Relaxed surfaces of Bi3Br5B4 (R3)

Miller indices refer to the conventional cell with roughly a = 14.1 Å, c = 17.7 Å. A slab's termination, or an adsorbate's site, needn't be the most stable one. Unless it was free, the lattice is the bulk crystal's, which may come from another functional.

A (10-14) slab (36 B, 27 Bi and 45 Br atoms), relaxed in r2SCAN+rVV10 with the first 57 atoms held:
108
Lattice="14.007 0 0 0 17.1647 0 0 0 29.6628" pbc="T T F"
B 0.859 2.827 11.822
B 13.089 2.924 11.787
Bi 6.172 0.906 11.885
Bi 1.842 11.966 11.878
Br 2.987 14.83 12.166
Br 13.781 16.968 12.285
Br 6.885 5.603 12.429
Br 0.133 5.941 12.393
Bi 13.034 10.546 12.383
Br 7.193 11.746 12.515
Bi 8.846 16.421 12.471
Br 10.311 13.672 12.578
B 7.925 8.633 13.011
B 6.141 8.728 12.977
Bi 5.992 15.063 12.954
Bi 8.546 2.261 13.374
Br 12.054 2.971 13.448
Br 1.82 2.753 13.526
B 6.945 7.224 13.511
B 7.096 10.106 13.573
Bi 4.132 0.091 14.144
Br 3.823 6.863 14.25
Br 0.709 8.798 14.31
Br 9.995 6.554 14.36
B 8.398 7.678 14.436
B 5.516 7.829 14.382
B 5.606 9.618 14.425
B 8.498 9.459 14.482
Br 4.026 10.767 14.489
Br 10.207 10.398 14.62
Bi 8.333 14.738 15.039
B 6.906 7.179 15.292
Bi 6.134 2.123 15.376
B 7.063 10.06 15.351
Br 1.961 14.344 15.422
Br 12.165 14.538 15.353
B 6.085 8.659 15.849
Bi 8.846 0.535 15.94
Bi 13.175 6.641 15.947
B 7.862 8.561 15.883
Br 9.99 3.4 16.228
Br 6.778 5.538 16.347
Bi 6.031 16.281 16.444
Bi 1.843 4.99 16.533
Br 13.888 11.337 16.491
Br 7.137 11.675 16.455
Br 0.189 0.315 16.577
Br 3.308 2.242 16.639
Bi 12.996 3.633 17.015
B 13.144 14.463 17.039
B 0.921 14.367 17.072
Bi 1.542 7.995 17.435
Br 5.051 8.705 17.51
Br 8.823 8.488 17.587
B 13.949 12.959 17.573
B 0.093 15.84 17.635
Bi 11.135 5.825 18.206
Br 12.145 3.073 7.23
Br 1.974 2.848 7.302
Bi 13.595 12.273 7.648
Br 13.852 16.98 8.409
Br 0.265 6.021 8.471
Bi 13.364 9.264 8.673
Bi 2.086 10.837 8.776
B 0.921 2.882 8.929
B 13.133 2.986 8.895
B 13.937 1.484 9.449
B 0.097 4.354 9.507
Bi 1.36 13.952 9.531
Bi 11.571 11.66 9.871
Br 10.789 1.173 10.233
Br 2.965 0.792 10.324
B 12.511 2.105 10.319
B 1.384 1.938 10.37
B 1.501 3.717 10.412
B 12.603 3.889 10.356
Br 11.023 5.022 10.396
Br 3.202 4.657 10.514
B 13.9 1.451 11.225
Bi 1.169 8.834 11.154
B 0.062 4.319 11.277
Br 5.125 8.823 11.299
Br 9.006 8.627 11.378
Bi 13.133 13.704 11.703
Br 10.783 12.649 18.302
B 12.496 13.57 18.428
Br 2.976 12.272 18.474
B 1.391 13.402 18.503
B 1.486 15.186 18.543
B 12.61 15.354 18.469
Br 11.014 16.492 18.45
Br 3.199 16.139 18.628
Br 7.48 17.109 18.719
Bi 1.287 3.254 19.035
B 13.886 12.925 19.344
B 0.051 15.802 19.408
Bi 12.978 7.94 19.545
B 13.056 14.405 19.915
B 0.849 14.297 19.962
Bi 1.865 6.465 20.092
Br 13.768 11.253 20.353
Br 0.104 0.28 20.478
Bi 13.194 4.823 20.642
Br 11.988 14.442 21.526
Br 1.826 14.21 21.628
Br 1.928 8.543 21.74
Br 11.903 7.829 22.001
Br 0.647 4.879 22.925

A (10-11) slab (24 B, 18 Bi and 30 Br atoms), relaxed in r2SCAN+rVV10 with the first 43 atoms held:
72
Lattice="9.9212 0 0 -0.0334 9.9211 0 0 0 34.8876" pbc="T T F"
B 3.616 4.987 11.735
Br 8.202 5.937 11.736
B 4.913 6.204 11.819
B 5.279 4.489 12.136
Bi 9.748 8.887 12.981
Br 2.179 4.959 13.063
Br 4.936 7.537 13.252
Bi 0.143 2.035 13.413
Br 5.705 3.883 13.945
Bi 2.461 0.149 14.413
Bi 7.622 1.064 15.127
Br 9.257 4.878 15.084
Bi 7.854 7.894 15.296
Bi 1.001 7.463 15.592
Br 5.007 9.567 16.088
Bi 0.302 2.3 16.504
Br 3.945 6.223 17.151
Bi 1.987 9.784 17.481
Bi 8.816 9.616 17.737
Br 4.713 2.59 17.853
Br 7.481 5.2 18.022
B 4.392 5.642 18.963
B 4.757 3.928 19.272
Br 1.467 4.221 19.328
B 6.058 5.151 19.355
Br 5.991 8.441 19.648
B 3.273 4.653 19.94
B 5.383 6.633 20.078
Br 0.337 0.665 20.319
B 3.667 6.317 20.439
Br 2.334 7.75 20.407
Br 7.313 2.431 20.631
B 5.976 3.85 20.577
B 4.261 3.541 20.938
B 6.361 5.518 21.07
Br 3.678 1.731 21.389
B 3.583 5.02 21.656
Br 8.169 5.97 21.657
B 4.879 6.237 21.74
B 5.246 4.523 22.057
Bi 9.714 8.92 22.902
Br 2.145 4.992 22.984
Br 4.903 7.571 23.173
Br 3.894 6.259 7.292
Br 4.704 2.526 7.979
Br 7.514 5.174 8.129
B 4.4 5.613 9.034
B 4.773 3.879 9.351
B 6.084 5.114 9.422
Br 1.493 4.126 9.476
Br 6.045 8.391 9.739
B 3.28 4.615 10.036
B 5.405 6.613 10.161
B 3.684 6.292 10.533
Br 2.359 7.729 10.546
Br 0.263 0.624 10.706
B 6.003 3.813 10.668
Br 7.326 2.394 10.787
B 4.289 3.507 11.029
B 6.388 5.485 11.144
Br 3.697 1.706 11.529
Bi 0.05 2.048 22.932
Br 5.641 3.948 23.889
Bi 2.483 0.339 24.249
Bi 7.598 1.604 24.985
Bi 1.122 7.635 25.448
Bi 7.989 8.508 25.51
Br 8.959 5.139 25.79
Bi 0.618 2.737 25.992
Br 5.001 9.902 26.198
Bi 1.906 0.048 27.271
Bi 8.857 0.725 27.657

A (10-11) slab (24 B, 18 Bi and 30 Br atoms), relaxed in r2SCAN+rVV10 with the first 43 atoms held:
72
Lattice="9.9212 0 0 -0.0334 9.9211 0 0 0 34.8876" pbc="T T F"
B 3.616 4.987 11.735
Br 8.202 5.937 11.736
B 4.913 6.204 11.819
B 5.279 4.489 12.136
Bi 9.748 8.887 12.981
Br 2.179 4.959 13.063
Br 4.936 7.537 13.252
Bi 0.143 2.035 13.413
Br 5.705 3.883 13.945
Bi 2.461 0.149 14.413
Bi 7.622 1.064 15.127
Br 9.257 4.878 15.084
Bi 7.854 7.894 15.296
Bi 1.001 7.463 15.592
Br 5.007 9.567 16.088
Bi 0.302 2.3 16.504
Br 3.945 6.223 17.151
Bi 1.987 9.784 17.481
Bi 8.816 9.616 17.737
Br 4.713 2.59 17.853
Br 7.481 5.2 18.022
B 4.392 5.642 18.963
B 4.757 3.928 19.272
Br 1.467 4.221 19.328
B 6.058 5.151 19.355
Br 5.991 8.441 19.648
B 3.273 4.653 19.94
B 5.383 6.633 20.078
Br 0.337 0.665 20.319
B 3.667 6.317 20.439
Br 2.334 7.75 20.407
Br 7.313 2.431 20.631
B 5.976 3.85 20.577
B 4.261 3.541 20.938
B 6.361 5.518 21.07
Br 3.678 1.731 21.389
B 3.583 5.02 21.656
Br 8.169 5.97 21.657
B 4.879 6.237 21.74
B 5.246 4.523 22.057
Bi 9.714 8.92 22.902
Br 2.145 4.992 22.984
Br 4.903 7.571 23.173
Br 3.897 6.258 7.293
Br 4.711 2.523 7.98
Br 7.517 5.169 8.13
B 4.403 5.612 9.036
B 4.778 3.876 9.352
B 6.088 5.111 9.423
Br 1.499 4.12 9.469
Br 6.047 8.387 9.731
B 3.284 4.612 10.034
B 5.407 6.609 10.157
B 3.684 6.29 10.532
Br 2.361 7.728 10.535
Br 0.266 0.62 10.701
B 6.005 3.813 10.669
Br 7.329 2.395 10.785
B 4.29 3.506 11.032
B 6.389 5.485 11.145
Br 3.7 1.705 11.528
Bi 0.035 2.046 22.941
Br 5.647 3.949 23.887
Bi 2.471 0.357 24.244
Bi 7.588 1.594 25.001
Bi 1.131 7.656 25.456
Bi 7.996 8.505 25.527
Br 8.904 5.15 25.93
Bi 0.579 2.768 26.006
Br 4.996 9.837 26.264
Bi 1.907 0.069 27.269
Bi 8.854 0.738 27.676
